Relaxed crystal structures

Li3Ba2TaN4 (C2/c), relaxed in r2SCAN:
{"group": "C2/c", "cell": {"a": 11.253, "b": 5.655, "c": 11.063, "beta": 118.79}, "sites": [["Li", "4e", 0, 0.1142, 0.25], ["Li", "8f", 0.1788, 0.2103, 0.5451], ["Ba", "8f", 0.1514, 0.2794, 0.1107], ["Ta", "4e", 0, 0.6345, 0.25], ["N", "8f", 0.078, 0.1631, 0.6629], ["N", "8f", 0.1373, 0.4276, 0.387]]}

Ba5CrN5 (C2/m), relaxed in r2SCAN:
{"group": "C2/m", "cell": {"a": 10.586, "b": 11.735, "c": 9.461, "beta": 111.17}, "sites": [["Ba", "4i", 0.077, 0, 0.2002], ["Ba", "4i", 0.3364, 0, 0.0069], ["Ba", "4i", 0.3891, 0, 0.6161], ["Ba", "8j", 0.171, 0.2647, 0.759], ["Cr", "4g", 0, 0.2429, 0], ["N", "4i", 0.3495, 0, 0.3106], ["N", "8j", 0.0585, 0.3285, 0.1606], ["N", "8j", 0.1294, 0.1542, 0.9925]]}

Cs2CdFe(CN)6 (Fm-3m), relaxed in r2SCAN:
{"group": "Fm-3m", "cell": {"a": 10.711}, "sites": [["Cs", "8c", 0.25, 0.25, 0.25], ["Cd", "4a", 0, 0, 0], ["Fe", "4b", 0.5, 0.5, 0.5], ["C", "24e", 0.325, 0, 0], ["N", "24e", 0.216, 0, 0]]}
